Relaxed surfaces of BMg15Si15GaAs32 (P1)

Miller indices refer to the conventional cell with roughly a = 11.7 Å, b = 11.7 Å, c = 10.8 Å, alpha = 90.0°, beta = 90.0°, gamma = 90.0°. A slab's termination, or an adsorbate's site, needn't be the most stable one. Unless it was free, the lattice is the bulk crystal's, which may come from another functional.

A (1-10) slab (64 As, 2 B, 2 Ga, 30 Mg and 30 Si atoms), relaxed in r2SCAN with the first 58 atoms held:
128
Lattice="10.854 0 0 -0.0064 16.4872 0 0 0 29.2049" pbc="T T F"
Si 10.772 12.55 11.441
B 10.825 16.462 11.438
Si 5.442 0.043 11.484
Si 10.798 3.971 11.466
Mg 5.431 4.149 11.456
Si 5.417 8.24 11.47
Mg 0.01 8.259 11.452
Mg 5.459 12.318 11.511
As 1.149 14.631 11.526
As 6.791 1.954 11.559
As 1.325 5.902 11.621
As 6.829 10.118 11.623
As 9.654 0.083 13.347
Si 8.183 2.015 13.431
As 9.48 3.952 13.385
As 4.012 8.097 13.359
As 9.492 12.24 13.399
As 4.153 16.423 13.392
Mg 2.734 2.042 13.528
Si 2.694 6.156 13.533
Mg 8.17 6.195 13.538
Mg 2.693 10.328 13.516
Mg 8.107 14.424 13.537
Ga 2.689 14.516 13.481
Si 8.168 10.291 13.551
As 4.093 4.273 13.682
As 4.061 12.482 13.653
As 9.551 8.381 13.796
As 6.857 2.172 15.409
As 6.786 10.416 15.449
As 1.369 6.291 15.48
As 1.353 14.568 15.476
Si 0.051 16.458 15.478
Mg 5.426 0.01 15.612
Si 5.491 4.119 15.593
Mg 10.825 4.11 15.604
Mg 5.395 8.23 15.553
Si 5.373 12.315 15.581
Mg 0.024 12.381 15.595
As 1.355 1.926 15.719
Si 0.063 8.229 15.737
As 6.838 6.082 15.759
As 1.377 10.15 15.764
As 6.743 14.254 15.767
As 9.498 16.352 17.394
As 4.12 3.956 17.524
As 4.009 12.169 17.549
Mg 8.138 2.041 17.645
Mg 8.157 10.305 17.641
Si 8.149 14.424 17.646
Si 2.702 2.076 17.657
Mg 2.718 6.171 17.683
Si 8.158 6.223 17.742
Si 2.68 10.194 17.701
Mg 2.676 14.401 17.663
As 9.433 4.274 17.792
As 4.112 8.347 17.796
As 9.498 12.492 17.785
As 1.333 14.569 6.835
As 6.931 2.193 6.894
As 1.54 6.321 6.851
As 6.873 10.491 6.879
As 1.566 1.781 7.332
As 1.575 10.082 7.312
As 6.904 5.921 7.384
As 7.101 14.265 7.368
Mg 5.734 0.021 7.612
Mg 0.363 4.14 7.63
Mg 5.67 8.291 7.627
Mg 0.229 12.35 7.647
Si 0.476 8.049 7.758
Si 5.907 12.263 7.825
Si 5.828 3.873 7.858
Si 0.457 16.294 7.905
As 3.948 3.971 9.243
As 9.482 8.148 9.167
As 4.041 12.339 9.224
Mg 8.097 2.084 9.293
Mg 2.602 6.24 9.315
Mg 8.021 10.339 9.283
Mg 2.544 14.512 9.282
Si 2.646 1.95 9.408
Si 8.143 6.187 9.368
Si 2.697 10.38 9.365
As 9.496 4.249 9.532
Si 8.167 14.495 9.477
As 4.078 0.103 9.56
As 4.01 8.422 9.589
As 9.395 12.513 9.577
As 9.641 16.425 9.632
As 6.812 6.338 11.317
As 1.332 10.623 11.294
As 6.748 14.581 11.337
As 1.193 1.852 11.367
As 4.049 0.139 17.826
As 9.642 8.137 17.782
As 1.315 2.345 19.525
As 6.7 6.31 19.578
B 0.001 8.161 19.563
As 1.196 10.046 19.56
As 6.762 14.575 19.551
Mg 10.827 0.07 19.729
Si 10.803 4.296 19.701
Si 10.797 12.164 19.741
Si 5.414 0.015 19.764
As 1.197 6.362 19.777
Si 5.395 8.261 19.803
As 6.764 1.969 19.925
As 6.712 10.242 19.91
Mg 5.287 12.448 19.857
As 1.259 14.173 19.903
Mg 5.262 4.144 19.971
Si 8.619 10.138 21.133
Si 8.637 1.859 21.287
Mg 8.535 6.171 21.348
Si 3.095 14.192 21.314
Ga 3.052 6.131 21.432
Mg 8.487 14.479 21.447
Mg 2.925 2.118 21.545
As 10 8.329 21.487
Mg 2.919 10.236 21.527
As 9.748 3.885 21.768
As 9.64 12.101 21.794
As 4.182 16.229 21.754
As 4.376 8.13 21.875
As 9.735 0.137 22.171
As 4.086 12.444 22.245
As 4.106 4.239 22.294

A (1-10) slab (64 As, 2 B, 2 Ga, 30 Mg and 30 Si atoms), relaxed in r2SCAN with the first 57 atoms held:
128
Lattice="10.854 0 0 -0.0064 16.4872 0 0 0 29.0793" pbc="T T F"
Si 5.491 4.119 11.436
Mg 10.825 4.11 11.447
Mg 5.395 8.23 11.396
Si 5.373 12.315 11.424
Mg 0.024 12.381 11.439
Mg 5.426 0.01 11.455
As 1.355 1.926 11.562
As 6.838 6.082 11.603
Si 0.063 8.229 11.581
As 1.377 10.15 11.607
As 6.743 14.254 11.61
As 9.498 16.352 13.237
As 4.12 3.956 13.367
As 4.009 12.169 13.393
Mg 8.138 2.041 13.488
Si 2.702 2.076 13.5
Mg 2.718 6.171 13.526
Si 2.68 10.194 13.544
Mg 8.157 10.305 13.484
Mg 2.676 14.401 13.507
Si 8.149 14.424 13.489
As 9.433 4.274 13.635
Si 8.158 6.223 13.585
As 4.112 8.347 13.639
As 9.498 12.492 13.628
As 4.04 0.135 13.661
As 9.637 8.148 13.67
As 1.323 2.357 15.409
As 6.745 6.321 15.44
As 6.81 14.573 15.424
Mg 0.019 0.002 15.544
Si 10.781 4.293 15.533
B 10.834 8.205 15.53
As 1.19 10.084 15.468
Mg 5.434 12.38 15.548
Mg 5.468 4.061 15.604
As 1.158 6.375 15.618
Si 5.444 8.273 15.576
Si 10.8 12.202 15.558
Si 5.42 16.471 15.563
As 6.838 1.861 15.715
As 6.793 10.185 15.651
As 1.327 14.133 15.714
As 9.656 8.313 17.439
As 9.501 3.984 17.491
As 4.162 8.167 17.485
Si 8.186 10.245 17.524
As 9.483 12.182 17.477
As 4.014 16.327 17.452
Si 8.177 2.034 17.643
Mg 2.702 2.071 17.608
Mg 8.116 6.167 17.63
Ga 2.698 6.259 17.573
Mg 2.737 10.272 17.621
Si 2.696 14.386 17.625
Mg 8.173 14.425 17.63
As 4.07 4.225 17.745
As 6.996 14.554 6.749
As 6.962 6.291 6.84
As 1.398 10.786 6.936
As 1.169 1.663 7.132
As 7.15 1.83 7.192
As 1.553 5.738 7.286
As 7.099 9.986 7.298
As 1.143 14.746 7.378
Mg 5.832 4.089 7.595
Mg 5.894 12.341 7.593
Si 5.99 16.319 7.649
Si 5.885 8.017 7.728
Mg 0.426 8.36 7.703
Si 0.261 12.51 7.84
Si 0.383 3.74 7.861
B 0.243 0.044 8.03
As 3.97 8.142 9.065
As 4.253 16.476 9.114
As 9.416 4.04 9.182
Mg 7.941 14.524 9.247
Mg 2.731 2.034 9.329
Si 8.185 2.046 9.277
Si 2.717 6.133 9.305
Mg 8.064 6.302 9.27
Mg 2.621 10.432 9.269
As 9.336 12.336 9.294
Ga 2.82 14.537 9.281
As 9.618 0.089 9.428
Si 8.146 10.295 9.374
As 4.136 12.474 9.446
As 4.114 4.25 9.523
As 9.544 8.398 9.675
As 6.852 2.182 11.247
As 1.396 6.292 11.281
As 6.777 10.408 11.287
As 1.436 14.54 11.276
Si 0.108 16.411 11.426
As 4.082 12.495 17.745
As 9.573 0.131 17.791
As 6.794 2.177 19.525
As 1.333 6.294 19.545
As 6.846 10.391 19.461
Si 0.058 8.211 19.579
As 1.358 14.535 19.551
Si 5.406 4.088 19.661
Si 5.472 12.315 19.658
Mg 5.33 0.039 19.771
Mg 10.767 4.176 19.836
Mg 5.362 8.291 19.799
Mg 10.758 12.391 19.819
Si 0.028 16.477 19.757
As 1.346 1.954 19.92
As 6.727 6.055 19.877
As 1.34 10.193 19.873
As 6.756 14.306 19.875
Si 3.193 1.833 21.319
Si 8.565 5.953 21.264
Si 3.184 10.037 21.282
Si 8.584 14.213 21.308
Mg 3.106 14.378 21.443
Mg 8.433 2.073 21.503
Mg 3.019 6.151 21.451
As 9.628 8.027 21.529
Mg 8.409 10.354 21.472
As 4.321 3.844 21.74
As 4.356 12.038 21.705
As 9.697 16.23 21.77
As 4.252 0.094 22.216
As 4.226 8.322 22.224
As 9.631 12.494 22.25
As 9.61 4.267 22.259

A (110) slab (64 As, 2 B, 2 Ga, 30 Mg and 30 Si atoms), relaxed in r2SCAN with the first 58 atoms held:
128
Lattice="10.854 0 0 0.0118 16.4981 0 0 0 29.2109" pbc="T T F"
Si 5.451 8.277 11.423
Mg 5.435 12.406 11.449
Si 5.423 0.015 11.469
Mg 5.402 4.098 11.473
Si 0.069 4.282 11.474
B 10.84 8.232 11.492
As 4.168 10.186 11.527
Si 0.067 12.272 11.489
Mg 0.028 16.495 11.451
As 4.018 1.904 11.61
As 9.643 6.372 11.551
As 9.513 14.188 11.591
As 1.165 8.323 13.322
As 1.375 4.028 13.412
As 6.752 8.144 13.376
Ga 2.704 10.277 13.434
As 1.368 12.272 13.379
As 6.826 16.377 13.367
Mg 8.177 2.086 13.512
Mg 2.725 6.231 13.529
Si 8.165 6.29 13.477
Mg 8.123 10.334 13.526
Si 8.164 14.443 13.519
Mg 2.692 14.46 13.542
Si 2.7 2.081 13.55
As 6.844 4.307 13.621
As 6.758 12.564 13.692
As 1.331 0.17 13.807
As 4.1 2.233 15.433
As 9.44 6.343 15.425
Si 10.788 8.241 15.404
As 4.076 10.453 15.468
As 9.513 14.585 15.451
Mg 5.438 0.007 15.561
Si 5.497 4.144 15.584
Mg 10.831 4.155 15.593
Mg 5.475 8.312 15.635
Mg 0.04 12.395 15.566
Si 5.388 12.381 15.632
Si 10.804 0.017 15.738
As 4.126 6.075 15.744
As 9.508 10.199 15.71
As 9.487 1.936 15.755
As 4.025 14.35 15.775
As 1.33 8.12 17.34
As 6.863 3.963 17.531
As 6.801 12.252 17.531
Si 2.708 6.211 17.624
Mg 2.709 10.319 17.622
Mg 8.173 14.445 17.639
Si 8.189 1.986 17.692
Mg 2.74 2.083 17.664
Mg 8.145 6.199 17.659
Si 8.184 10.354 17.659
Si 2.696 14.504 17.75
As 6.797 0.114 17.755
As 1.362 4.273 17.776
As 1.392 12.568 17.797
As 9.56 6.335 6.823
As 9.344 14.576 6.843
As 3.936 2.27 6.884
As 3.905 10.449 6.897
As 9.29 1.841 7.306
As 9.315 10.04 7.325
As 3.728 6.044 7.391
As 3.957 14.176 7.377
Mg 5.14 0.062 7.631
Mg 10.641 4.107 7.626
Mg 5.113 8.289 7.622
Mg 10.527 12.398 7.636
Si 4.919 4.034 7.824
Si 5.032 12.125 7.844
Si 10.4 16.304 7.755
Si 10.403 8.066 7.916
As 6.811 4.098 9.194
Mg 8.315 6.251 9.237
As 6.918 12.231 9.214
As 1.395 16.399 9.162
Mg 2.795 2.119 9.288
Mg 2.794 10.326 9.333
Mg 8.242 14.51 9.292
Si 8.154 2.136 9.35
Si 8.226 10.215 9.399
Si 2.726 14.433 9.368
Si 2.668 6.274 9.504
As 6.832 8.335 9.519
As 1.378 12.496 9.549
As 6.82 0.194 9.577
As 1.423 4.3 9.598
As 1.177 8.19 9.684
As 9.522 2.356 11.289
As 4.112 6.344 11.346
As 4.055 14.605 11.318
As 9.655 10.138 11.371
As 1.207 16.42 17.812
As 6.831 8.428 17.852
As 4.084 6.37 19.545
As 9.58 10.581 19.514
As 9.678 1.876 19.551
As 4.148 14.621 19.596
B 10.851 16.468 19.637
Si 5.464 0.077 19.717
Mg 0.057 8.309 19.701
Si 0.064 12.53 19.728
Si 0.092 4.006 19.786
Mg 5.562 4.21 19.842
As 9.573 5.978 19.85
Si 5.443 8.296 19.771
As 9.653 14.616 19.763
As 4.183 2.022 19.872
As 4.115 10.271 19.93
Mg 5.586 12.475 19.88
Ga 2.22 1.909 21.231
Si 7.771 5.981 21.307
Si 2.231 10.148 21.281
Si 7.852 14.426 21.288
Mg 2.276 14.483 21.347
Mg 2.335 6.244 21.445
Mg 8.009 2.035 21.529
Mg 7.965 10.327 21.494
As 0.755 0.047 21.563
As 6.644 8.01 21.78
As 1.129 12.168 21.787
As 6.602 16.326 21.776
As 1.12 3.968 21.857
As 1.133 8.425 22.145
As 6.782 4.228 22.235
As 6.921 12.613 22.186

A (10-1) slab (64 As, 2 B, 2 Ga, 30 Mg and 30 Si atoms), relaxed in r2SCAN with the first 61 atoms held:
128
Lattice="11.6528 0 0 0.0102 15.9445 0 0 0 28.5922" pbc="T T F"
Si 5.843 0.288 11.231
Mg 11.654 8.278 11.233
Mg 5.831 4.282 11.282
Mg 11.64 4.267 11.286
As 1.641 6.274 11.261
As 7.561 6.337 11.325
Mg 5.847 8.265 11.253
Si 5.833 12.206 11.305
Si 11.621 12.251 11.281
As 1.287 14.199 11.274
As 7.077 14.226 11.276
As 1.443 10.423 11.358
As 7.338 10.362 11.455
As 10.405 0.432 13.16
As 4.595 0.486 13.215
Mg 8.748 2.438 13.206
As 4.165 8.464 13.207
Si 2.825 10.368 13.237
As 4.328 12.22 13.157
As 10.217 12.284 13.154
Mg 2.957 14.423 13.236
Mg 2.908 2.46 13.251
Si 8.843 6.422 13.328
Si 2.808 6.574 13.289
Si 8.849 10.399 13.301
Mg 8.74 14.401 13.267
As 10.179 4.557 13.37
As 4.263 4.684 13.437
As 10.273 8.439 13.487
As 7.291 6.428 15.105
Si 0.042 0.597 15.176
Si 5.83 0.579 15.222
As 1.29 2.573 15.224
As 7.069 2.585 15.196
Si 5.813 4.586 15.23
As 1.277 6.771 15.153
B 0.047 8.568 15.215
Mg 5.83 8.562 15.2
As 1.404 10.315 15.207
As 7.513 10.543 15.207
Ga 11.628 4.651 15.284
Mg 0.013 12.537 15.254
Mg 5.821 12.519 15.256
As 1.487 14.662 15.358
As 7.278 14.664 15.392
As 10.193 0.572 17.025
As 10.417 8.749 17.037
As 4.396 0.512 17.088
Si 8.858 10.648 17.105
Mg 2.921 2.643 17.2
Mg 8.718 2.716 17.212
As 4.579 4.663 17.238
Mg 2.902 6.684 17.204
Mg 8.76 6.68 17.224
Si 2.826 10.565 17.189
As 4.093 12.578 17.197
As 10.019 12.683 17.22
Si 2.919 14.637 17.224
Si 8.753 14.676 17.231
As 10.343 4.688 17.318
As 4.377 8.804 17.334
As 7.389 13.641 6.837
As 7.814 1.946 6.927
As 7.106 9.93 7.029
As 1.301 10.079 6.976
As 1.219 14.393 7.036
As 1.582 1.657 7.256
As 7.441 6.176 7.338
As 1.644 6.257 7.277
Mg 0.374 3.951 7.639
Mg 6.296 15.927 7.568
Mg 6.256 3.841 7.669
Si 6.242 11.981 7.749
Ga 0.278 12.238 7.7
Si 0.383 8.151 7.82
B 0.405 0.075 7.915
Si 6.16 8.01 7.895
Si 8.759 2.096 9.012
As 10.148 8.003 9.121
Mg 2.836 10.118 9.144
Mg 2.831 14.19 9.142
As 10.362 0.217 9.177
Si 2.802 2.052 9.23
As 4.141 4.033 9.195
As 10.028 4.096 9.237
As 4.286 7.965 9.164
Mg 8.659 10.117 9.201
Mg 8.682 14.07 9.15
Si 2.905 6.034 9.26
Si 8.774 6.063 9.282
As 4.532 12.078 9.32
As 4.387 0.288 9.364
As 10.276 12.07 9.403
As 7.383 2.087 11.007
Si 0.04 0.244 11.195
As 1.466 2.104 11.153
As 7.368 10.617 18.973
As 1.423 10.657 19.073
Mg 11.584 0.856 19.243
Si 5.845 4.922 19.229
As 7.106 6.89 19.223
Si 11.634 8.788 19.178
Mg 5.822 12.752 19.236
As 1.644 14.849 19.185
As 7.481 14.815 19.197
Mg 5.767 0.813 19.319
As 1.379 2.997 19.339
Si 11.616 4.915 19.263
As 1.309 6.828 19.25
Si 5.773 8.864 19.291
Mg 11.604 12.825 19.332
As 7.201 2.968 19.358
Si 9.087 2.923 20.62
Si 3.25 2.963 20.607
Si 3.376 14.945 20.721
Mg 3.346 7.111 20.838
Mg 3.367 11.014 20.805
Mg 9.177 10.987 20.81
Si 9.2 14.89 20.75
Mg 9.113 6.957 20.861
As 4.548 4.783 21.199
As 10.648 8.952 21.244
As 10.388 4.703 21.293
As 10.057 0.994 21.446
As 4.916 9.068 21.412
As 4.206 1.041 21.475
As 4.553 13.255 21.544
As 10.326 13.206 21.648

A (01-1) slab (64 As, 2 B, 2 Ga, 30 Mg and 30 Si atoms), relaxed in r2SCAN with the first 61 atoms held:
128
Lattice="11.6713 0 0 0.0008 15.9229 0 0 0 28.6174" pbc="T T F"
As 4.368 0.271 11.276
Si 2.766 1.998 11.419
As 4.049 4.014 11.447
As 10.049 4.129 11.409
Si 2.9 6.088 11.401
Si 8.77 6.11 11.375
Mg 2.918 10.071 11.414
Mg 8.724 10.089 11.411
As 4.615 12.053 11.376
As 10.35 12.097 11.398
Mg 2.921 14.05 11.382
Mg 8.735 14.087 11.41
As 10.392 0.19 11.542
Si 8.859 2.104 11.512
As 4.387 7.919 11.523
As 10.208 7.96 11.564
As 7.275 6.096 13.192
B 11.668 0.013 13.342
As 1.477 6.152 13.281
Si 11.632 12.044 13.348
Mg 5.822 0.005 13.416
As 1.355 1.717 13.364
As 7.52 1.993 13.412
Mg 0.021 3.97 13.4
Mg 5.806 3.963 13.378
Si 5.84 7.958 13.38
Si 11.669 8.002 13.433
As 1.246 10.034 13.406
As 7.085 9.958 13.416
Si 5.824 11.95 13.392
As 7.29 13.796 13.514
As 1.269 14.089 13.452
As 10.296 15.822 15.103
As 4.283 12.003 15.187
As 10.23 11.951 15.208
Si 8.859 1.855 15.32
Mg 8.732 5.833 15.326
Si 8.861 13.834 15.257
Si 2.856 13.9 15.345
Ga 2.819 1.813 15.377
Mg 2.984 5.857 15.396
As 10.399 7.819 15.445
As 4.62 7.871 15.392
Mg 2.92 9.817 15.357
Mg 8.75 9.82 15.405
As 4.192 15.765 15.385
As 4.381 3.71 15.483
As 10.234 3.736 15.523
As 7.356 1.818 17.172
As 1.408 1.871 17.325
Si 5.863 3.692 17.292
As 1.271 5.645 17.341
As 7.114 5.705 17.347
Mg 0.016 11.636 17.338
As 7.606 13.696 17.274
Mg 5.857 15.62 17.327
Si 11.656 3.678 17.396
Si 5.862 7.695 17.384
Mg 5.818 11.67 17.366
As 1.643 13.649 17.353
Mg 0.014 15.664 17.363
As 10.328 4.651 6.981
As 4.287 8.306 7.048
As 4.554 4.591 7.081
As 4.947 0.504 7.208
As 10.048 8.376 7.173
As 10.626 0.399 7.36
As 10.376 12.089 7.428
As 4.644 12.236 7.353
Mg 3.345 2.403 7.798
Mg 9.172 2.448 7.815
Mg 9.087 14.337 7.757
Mg 3.375 14.464 7.784
Si 9.19 6.329 7.872
Si 3.434 6.352 7.864
Ga 3.276 10.332 7.897
Si 9.077 10.289 8.029
Mg 5.748 8.179 9.242
Si 5.781 0.32 9.335
Mg 11.634 4.281 9.28
Mg 11.641 8.251 9.336
As 1.399 10.359 9.347
As 7.19 10.352 9.289
Si 5.841 12.327 9.335
Si 11.632 0.225 9.414
Mg 5.784 4.193 9.389
As 1.673 6.285 9.41
As 7.476 6.251 9.434
Si 0.01 12.232 9.41
As 1.297 14.193 9.361
As 7.121 14.28 9.424
As 1.4 2.089 9.507
As 7.364 2.084 9.658
Si 0.028 7.621 17.401
As 1.468 9.468 17.46
As 7.393 9.505 17.626
As 4.583 3.518 19.296
As 10.258 3.555 19.289
As 4.4 7.665 19.263
Si 8.793 13.439 19.325
Mg 8.63 1.567 19.436
Mg 2.871 5.575 19.407
As 10.353 7.602 19.416
Si 2.797 9.406 19.383
As 10.069 11.483 19.382
Si 2.896 13.438 19.357
As 4.275 15.375 19.448
Mg 2.819 1.627 19.465
Mg 8.629 5.561 19.512
As 4.107 11.414 19.471
As 10.143 15.399 19.46
Si 8.774 9.498 19.608
B 0.354 7.428 20.66
Si 6.154 15.401 20.709
Si 0.264 3.663 20.828
Si 0.331 15.566 20.776
Si 6.248 3.439 20.901
Mg 6.265 11.217 20.936
Mg 0.399 11.337 20.986
Mg 6.288 7.385 21.07
As 7.435 13.556 21.249
As 1.551 8.969 21.354
As 1.631 13.705 21.351
As 1.169 5.73 21.51
As 7.105 1.382 21.616
As 1.224 1.651 21.648
As 7.837 9.341 21.695
As 7.374 5.109 21.833

A (011) slab (64 As, 2 B, 2 Ga, 30 Mg and 30 Si atoms), relaxed in r2SCAN with the first 61 atoms held:
128
Lattice="11.6713 0 0 -0.0162 15.9266 0 0 0 28.6127" pbc="T T F"
As 7.282 8.249 11.278
Si 2.9 2.411 11.381
Si 8.77 2.438 11.402
As 1.635 4.409 11.403
As 7.597 4.491 11.445
Si 8.852 6.513 11.439
Mg 2.912 10.394 11.38
Mg 8.727 10.368 11.419
As 1.255 12.381 11.36
As 7.098 12.379 11.42
Mg 2.968 14.336 11.434
Mg 8.716 14.405 11.404
As 7.275 0.625 11.516
Si 2.847 6.43 11.512
As 1.477 0.54 11.578
As 1.26 8.332 11.566
As 4.387 2.42 13.216
As 10.208 2.381 13.26
Si 0.014 12.428 13.336
Si 11.669 0.52 13.434
Si 5.84 0.57 13.386
Mg 0.006 4.542 13.414
Mg 5.849 4.574 13.368
As 4.183 6.522 13.375
As 10.288 6.807 13.412
Mg 5.814 8.497 13.398
B 11.66 8.572 13.401
As 10.385 10.38 13.45
Si 5.845 12.484 13.408
As 10.383 14.426 13.394
As 4.604 14.483 13.442
As 4.36 10.651 13.511
As 1.347 8.671 15.101
Si 2.758 10.631 15.244
As 7.371 12.402 15.221
As 1.429 12.541 15.183
Ga 2.811 6.67 15.34
As 7.085 0.675 15.384
Mg 2.918 2.68 15.355
Mg 8.724 2.685 15.373
Si 8.851 6.73 15.378
As 7.513 8.643 15.38
Si 8.852 10.546 15.356
Mg 8.734 14.609 15.387
Mg 2.904 14.656 15.381
As 1.246 0.691 15.46
As 1.401 4.73 15.536
As 7.348 4.88 15.472
As 4.373 6.698 17.24
As 4.615 2.859 17.329
Si 11.648 4.788 17.344
Si 5.855 4.893 17.35
As 10.226 6.66 17.268
Mg 5.799 8.816 17.343
As 4.041 10.746 17.257
Mg 0 12.809 17.336
Si 5.824 0.841 17.369
As 10.35 2.841 17.374
Mg 0.013 8.795 17.351
As 10.041 10.792 17.369
Mg 5.802 12.783 17.372
As 1.329 3.967 6.959
As 1.525 0.247 7.078
As 7.119 3.831 7.104
As 7.478 0.108 7.154
As 6.767 8.024 7.202
As 1.174 12.271 7.336
As 0.986 8.126 7.389
As 7.124 12.301 7.448
Si 2.404 2.218 7.824
Mg 2.507 6.121 7.786
Mg 8.298 6.07 7.831
Mg 8.328 9.985 7.775
Mg 2.532 10.116 7.774
Si 8.306 2.145 7.919
Ga 2.544 14.159 7.912
Si 8.419 14.12 8.026
Mg 0.103 0.317 9.3
Mg 5.856 0.305 9.283
Mg 0.071 4.27 9.265
Si 5.892 8.222 9.314
Si -0.009 12.138 9.332
As 4.439 14.096 9.342
As 10.29 14.092 9.302
As 10.045 2.242 9.449
As 4.143 2.266 9.399
Mg 5.832 4.309 9.402
As 4.57 10.207 9.389
As 10.328 10.223 9.411
Si 5.807 12.204 9.415
Si 0.009 8.285 9.456
As 10.25 6.412 9.561
As 4.304 6.467 9.613
Si 11.626 0.885 17.411
As 10.187 14.955 17.483
As 4.258 14.97 17.607
As 1.36 5.015 19.242
As 7.256 0.839 19.274
As 7.148 4.969 19.348
Si 2.876 10.998 19.319
As 1.326 0.931 19.406
Mg 3.019 3.016 19.441
Mg 8.825 6.921 19.448
As 7.383 9.093 19.442
Si 8.77 11.018 19.364
As 1.608 12.963 19.378
Si 8.851 15.034 19.399
Mg 8.812 2.894 19.476
Mg 3.088 6.937 19.47
As 1.544 9.023 19.466
As 7.542 13.03 19.476
Si 2.892 14.959 19.601
B 11.335 1.102 20.667
Si 5.523 9.051 20.736
Si 11.407 4.864 20.83
Si 11.339 8.883 20.761
Si 5.435 5.096 20.904
Mg 5.341 1.153 21.048
Mg 11.277 13.123 20.98
Mg 5.392 13.227 20.953
As 10.051 10.752 21.345
As 4.22 10.886 21.257
As 10.117 15.486 21.357
As 10.537 2.791 21.546
As 10.424 6.879 21.619
As 4.603 7.147 21.666
As 3.813 15.106 21.696
As 4.247 3.44 21.783

A (101) slab (64 As, 2 B, 2 Ga, 30 Mg and 30 Si atoms), relaxed in r2SCAN with the first 61 atoms held:
128
Lattice="11.6528 0 0 0.0052 15.9321 0 0 0 28.5609" pbc="T T F"
As 7.551 3.333 11.234
As 1.474 15.348 11.174
As 7.266 15.382 11.174
Si 2.901 1.274 11.334
Si 8.735 1.285 11.296
As 1.631 3.265 11.291
Si 8.833 5.337 11.293
Mg 2.892 9.222 11.314
Mg 8.749 9.242 11.318
As 1.274 11.24 11.34
As 7.064 11.245 11.312
Mg 2.944 13.214 11.258
Mg 8.727 13.243 11.283
As 7.281 7.11 11.417
As 4.253 5.32 13.035
As 10.169 5.244 13.156
Ga 11.618 7.159 13.201
As 10.001 1.129 13.282
Mg 5.821 3.142 13.28
Mg 11.629 3.144 13.295
Si 5.803 7.101 13.263
As 4.569 9.11 13.331
As 10.332 9.191 13.312
Si 5.82 11.127 13.329
Si 11.608 11.107 13.283
Mg 5.808 15.09 13.304
Mg 11.653 15.089 13.286
As 4.075 1.099 13.385
As 4.315 12.975 13.45
As 10.204 12.977 13.386
As 1.43 11.051 15.111
Mg 2.898 4.973 15.24
As 7.325 11.143 15.18
Si 8.84 0.867 15.304
Mg 8.738 4.927 15.258
As 1.279 6.95 15.27
As 7.059 6.922 15.256
Mg 2.911 8.925 15.343
Mg 8.708 8.943 15.271
Si 2.812 12.921 15.302
Si 8.836 12.987 15.277
As 7.5 14.899 15.271
Si 2.808 0.944 15.393
As 1.433 2.821 15.442
As 7.365 2.727 15.46
As 1.392 14.882 15.498
As 10.399 0.662 17.193
As 4.359 0.962 17.159
As 4.585 4.795 17.206
Si 0.032 6.758 17.238
Mg 11.641 10.77 17.242
As 4.153 12.753 17.199
As 10.26 13.03 17.245
Mg 5.817 14.747 17.246
B 0.035 14.763 17.242
Si 0.03 2.729 17.307
Si 5.833 2.801 17.259
As 10.395 4.736 17.255
Si 5.82 6.803 17.258
Mg 5.835 10.79 17.257
As 10.183 8.6 17.396
As 1.34 3.715 6.803
As 7.467 3.854 6.981
As 7.564 7.534 7.038
As 0.951 15.476 7.082
As 6.807 15.527 7.068
As 1.289 11.227 7.359
As 7.36 11.188 7.489
Mg 8.419 1.498 7.642
As 1.16 7.429 7.626
Mg 2.512 1.493 7.653
Mg 2.529 13.55 7.663
Mg 8.396 13.609 7.686
Si 2.35 5.373 7.837
Si 8.557 5.596 7.797
Si 8.608 9.313 8.018
Si 2.449 9.401 8.106
As 4.466 9.446 9.12
Mg 0.087 3.398 9.168
Mg 5.952 3.371 9.155
As 4.195 5.342 9.213
Mg 5.925 7.289 9.181
As 4.589 13.379 9.222
Si 0.109 15.313 9.216
Si 5.921 15.378 9.193
Si 0.039 11.326 9.349
Si 5.845 11.411 9.302
As 10.402 13.311 9.292
As 10.314 5.65 9.371
B 11.641 7.346 9.432
As 10.484 9.201 9.359
As 10.251 1.231 9.453
As 4.398 1.271 9.456
As 1.289 7.167 11.128
Si 2.834 5.293 11.153
As 4.371 8.656 17.442
As 1.258 14.581 18.954
As 1.489 6.803 19.145
As 7.304 6.823 19.116
Si 2.74 12.655 19.083
As 7.136 2.667 19.205
As 7.566 10.698 19.164
Mg 2.868 0.666 19.319
As 1.248 2.682 19.306
Mg 2.987 4.662 19.34
As 1.602 10.615 19.251
Si 8.859 12.656 19.319
Mg 8.861 0.726 19.445
Mg 8.828 4.707 19.398
Si 2.982 8.655 19.392
Si 8.822 8.657 19.366
As 7.374 14.534 19.362
Si 5.434 14.593 20.552
Mg 5.41 10.552 20.738
Ga 11.239 14.644 20.723
Si 5.404 2.604 20.756
Si 11.151 2.657 20.872
Mg 5.415 6.585 20.914
Mg 11.239 6.598 20.923
Mg 11.219 10.474 20.894
As 4.033 12.831 21.058
As 9.97 12.718 21.343
As 4.49 0.565 21.439
As 9.665 8.529 21.492
As 3.919 8.589 21.488
As 4.297 4.299 21.642
As 10.294 0.692 21.678
As 10.08 4.404 21.712
